Relaxed structures: Fm-3m KI(100) on Pnma BaI2(100)

5 cells of KI(100) on 2 of BaI2(100), with [031] along [010]; the film is strained by −3.5% and −4.7% in the plane and +0.5% along its normal. The learned potential PET-MAD placed the film on the substrate, for up to three pairs of terminations. DFT then relaxed up to 6 Å on each side of the interface, with the rest of the substrate held and the rest of the film rigid, and the same atoms of each slab alone.

The interface (20 Ba, 70 I and 30 K atoms), relaxed in r2SCAN+rVV10:
120
Lattice="10.5702 0 0 0 10.6961 0 0 0 56" pbc="T T F"
I 3.967 7.319 6.585
I 9.253 7.319 6.585
I 1.327 10.52 7.487
I 6.612 10.52 7.487
Ba 1.323 7.028 8.665
Ba 6.608 7.028 8.665
Ba 3.968 1.18 9.095
Ba 9.253 1.18 9.095
I 3.965 4.558 9.538
I 9.25 4.558 9.538
I 3.965 8.873 10.773
I 9.25 8.873 10.773
I 1.325 1.843 11.38
I 6.61 1.843 11.38
I 1.321 6.096 12.262
I 6.606 6.096 12.262
Ba 3.964 4.068 13.227
Ba 9.249 4.068 13.227
Ba 1.321 9.416 13.194
Ba 6.606 9.416 13.194
I 3.964 0.748 14.159
I 9.249 0.748 14.159
I 3.964 7.145 15.196
I 9.249 7.145 15.196
I 1.321 3.551 15.672
I 6.606 3.551 15.672
I 1.321 9.948 16.709
I 6.606 9.948 16.709
Ba 1.321 6.629 17.642
Ba 6.606 6.629 17.642
Ba 3.964 1.28 17.674
Ba 9.249 1.28 17.674
I 3.964 4.6 18.607
I 9.249 4.6 18.607
I 3.964 8.899 19.644
I 9.249 8.899 19.644
I 1.321 1.797 20.12
I 6.606 1.797 20.12
I 1.321 6.096 21.157
I 6.606 6.096 21.157
Ba 3.964 4.068 22.122
Ba 9.249 4.068 22.122
Ba 1.321 9.416 22.09
Ba 6.606 9.416 22.09
I 3.964 0.748 23.055
I 9.249 0.748 23.055
I 9.197 7.145 24.016
I 4.024 7.16 24.009
I 1.306 3.502 24.517
I 6.632 3.614 24.606
I 1.313 9.873 25.697
I 6.626 9.917 25.727
Ba 1.322 6.523 26.201
Ba 3.974 1.589 26.527
Ba 9.25 1.675 26.52
Ba 6.615 6.608 26.638
I 3.864 4.932 27.739
I 9.385 5.069 27.918
I 1.319 1.772 28.611
I 6.616 1.934 28.626
I 6.348 7.625 29.998
K 5.268 4.238 31.178
K 9.431 6.429 31.497
K 7.385 0.075 31.574
I 2.112 5.425 31.683
K 3.238 8.582 31.668
I 10.549 9.596 31.687
I 4.193 1.069 31.921
K 1.017 2.188 31.959
I 8.422 3.301 32
I 5.252 4.346 35.176
K 2.077 5.377 35.205
I 9.472 6.447 35.19
I 3.197 8.581 35.227
K 0.008 9.635 35.223
I 7.388 10.667 35.207
K 4.233 1.128 35.322
I 1.031 2.159 35.401
K 8.405 3.22 35.358
K 6.334 7.491 35.4
K 7.38 0.021 38.81
I 4.209 1.09 38.81
K 1.038 2.16 38.81
I 8.437 3.229 38.81
K 5.266 4.299 38.81
I 2.095 5.369 38.81
K 9.494 6.438 38.81
I 6.323 7.508 38.81
K 3.152 8.578 38.81
I 10.551 9.647 38.81
I 7.38 0.021 42.334
K 4.209 1.09 42.334
I 1.038 2.16 42.334
K 8.437 3.229 42.334
I 5.266 4.299 42.334
K 2.095 5.369 42.334
I 9.494 6.438 42.334
K 6.323 7.508 42.334
I 3.152 8.578 42.334
K 10.551 9.647 42.334
I 4.22 1.095 45.836
I 8.448 3.234 45.836
I 2.106 5.373 45.836
I 6.334 7.512 45.836
I 10.562 9.652 45.836
K 7.389 0.025 45.865
K 1.047 2.164 45.865
K 5.275 4.303 45.865
K 9.503 6.442 45.865
K 3.161 8.581 45.865
K 4.215 1.092 49.337
K 8.443 3.231 49.337
K 2.101 5.37 49.337
K 6.329 7.509 49.337
K 10.557 9.649 49.337
I 7.386 0.023 49.398
I 1.043 2.162 49.398
I 5.271 4.301 49.398
I 9.5 6.44 49.398
I 3.158 8.579 49.398

The strained slab of Fm-3m KI(100) alone (30 I and 30 K atoms), relaxed in r2SCAN+rVV10:
60
Lattice="10.5702 0 0 0 10.6961 0 0 0 30.72" pbc="T T F"
I 4.211 1.088 6.533
I 8.439 3.227 6.533
I 2.097 5.366 6.533
I 6.325 7.506 6.533
I 10.553 9.645 6.533
K 7.383 0.018 6.607
K 1.041 2.157 6.607
K 5.269 4.296 6.607
K 9.497 6.436 6.607
K 3.155 8.575 6.607
I 7.379 0.015 10.101
K 4.209 1.085 10.068
I 1.037 2.155 10.101
K 8.437 3.225 10.068
I 5.265 4.294 10.101
K 2.095 5.364 10.068
I 9.493 6.433 10.101
K 6.323 7.503 10.068
I 3.151 8.572 10.101
K 10.551 9.642 10.068
K 7.375 0.015 13.6
I 4.204 1.085 13.6
K 1.033 2.155 13.6
I 8.432 3.224 13.6
K 5.261 4.294 13.6
I 2.09 5.363 13.6
K 9.489 6.433 13.6
I 6.318 7.503 13.6
K 3.147 8.572 13.6
I 10.546 9.642 13.6
I 7.375 0.015 17.123
K 4.204 1.085 17.123
I 1.033 2.155 17.123
K 8.432 3.224 17.123
I 5.261 4.294 17.123
K 2.09 5.363 17.123
I 9.489 6.433 17.123
K 6.318 7.503 17.123
I 3.147 8.572 17.123
K 10.546 9.642 17.123
I 4.215 1.089 20.625
I 8.443 3.229 20.625
I 2.101 5.368 20.625
I 6.329 7.507 20.625
I 10.557 9.646 20.625
K 7.384 0.019 20.654
K 1.042 2.159 20.654
K 5.27 4.298 20.654
K 9.498 6.437 20.654
K 3.156 8.576 20.654
K 4.21 1.086 24.126
K 8.438 3.226 24.126
K 2.096 5.365 24.126
K 6.324 7.504 24.126
K 10.552 9.643 24.126
I 7.381 0.017 24.187
I 1.038 2.157 24.187
I 5.266 4.296 24.187
I 9.495 6.435 24.187
I 3.152 8.574 24.187

The interface (20 Ba, 70 I and 30 K atoms), relaxed in r2SCAN+rVV10:
120
Lattice="10.5702 0 0 0 10.6961 0 0 0 56" pbc="T T F"
I 1.314 3.275 7.002
I 6.599 3.275 7.002
I 1.319 9.797 7.289
I 6.604 9.797 7.289
Ba 3.964 1.342 8.481
Ba 9.249 1.342 8.481
Ba 1.319 6.674 8.833
Ba 6.604 6.674 8.833
I 3.966 4.678 9.65
I 9.251 4.678 9.65
I 3.97 8.885 10.53
I 9.255 8.885 10.53
I 1.318 1.715 11.099
I 6.604 1.715 11.099
I 1.321 6.096 12.202
I 6.606 6.096 12.202
Ba 1.321 9.416 13.135
Ba 6.606 9.416 13.135
Ba 3.964 4.068 13.167
Ba 9.249 4.068 13.167
I 3.964 0.748 14.1
I 9.249 0.748 14.1
I 3.964 7.145 15.137
I 9.249 7.145 15.137
I 1.321 3.551 15.612
I 6.606 3.551 15.612
I 1.321 9.948 16.649
I 6.606 9.948 16.649
Ba 3.964 1.28 17.614
Ba 9.249 1.28 17.614
Ba 1.321 6.629 17.582
Ba 6.606 6.629 17.582
I 3.964 4.6 18.547
I 9.249 4.6 18.547
I 3.964 8.899 19.584
I 9.249 8.899 19.584
I 1.321 1.797 20.06
I 6.606 1.797 20.06
I 1.321 6.096 21.097
I 6.606 6.096 21.097
Ba 1.321 9.416 22.03
Ba 6.606 9.416 22.03
Ba 3.964 4.068 22.062
Ba 9.249 4.068 22.062
I 3.964 0.748 22.995
I 9.249 0.748 22.995
I 3.957 7.134 23.999
I 9.253 7.162 24.002
I 1.253 3.566 24.584
I 6.73 3.586 24.553
I 1.248 10.058 25.583
I 6.619 10.072 25.558
Ba 9.219 1.447 26.31
Ba 1.303 6.633 26.585
Ba 6.637 6.663 26.576
Ba 3.941 1.084 26.707
I 4.067 4.419 27.621
I 9.301 4.539 27.806
I 3.914 8.425 28.016
I 9.149 8.586 28.146
I 4.175 1.088 30.268
K 5.185 4.227 31.18
K 9.444 6.423 31.166
K 7.401 10.507 31.213
I 2.027 5.393 31.291
I 8.338 3.048 31.435
I 6.281 7.364 31.429
K 3.178 8.585 31.401
K 1.036 2.19 31.479
I 0.073 9.695 31.652
I 5.188 4.19 34.792
I 7.299 10.622 34.814
I 1.02 2.105 34.927
K 8.381 3.139 34.905
K 2.043 5.337 34.854
I 9.446 6.346 34.854
K 6.285 7.391 34.914
I 3.131 8.533 34.908
K 4.168 1.016 34.952
K 10.489 9.564 35.009
I 4.161 1.005 38.426
K 0.99 2.074 38.426
I 8.389 3.144 38.426
K 5.218 4.213 38.426
I 2.046 5.283 38.426
K 9.446 6.353 38.426
I 6.275 7.422 38.426
K 3.104 8.492 38.426
I 10.503 9.562 38.426
K 7.332 10.631 38.426
K 4.161 1.005 41.949
I 0.99 2.074 41.949
K 8.389 3.144 41.949
I 5.218 4.213 41.949
K 2.046 5.283 41.949
I 9.446 6.353 41.949
K 6.275 7.422 41.949
I 3.104 8.492 41.949
K 10.503 9.562 41.949
I 7.332 10.631 41.949
I 4.171 1.009 45.452
K 0.998 2.078 45.481
I 8.399 3.148 45.452
K 5.226 4.217 45.481
I 2.057 5.287 45.452
K 9.454 6.357 45.481
I 6.285 7.427 45.452
K 3.112 8.496 45.481
I 10.513 9.566 45.452
K 7.34 10.635 45.481
K 4.167 1.006 48.952
I 0.995 2.076 49.013
K 8.395 3.145 48.952
I 5.223 4.215 49.013
K 2.053 5.284 48.952
I 9.451 6.355 49.013
K 6.281 7.424 48.952
I 3.109 8.494 49.013
K 10.509 9.563 48.952
I 7.337 10.633 49.013
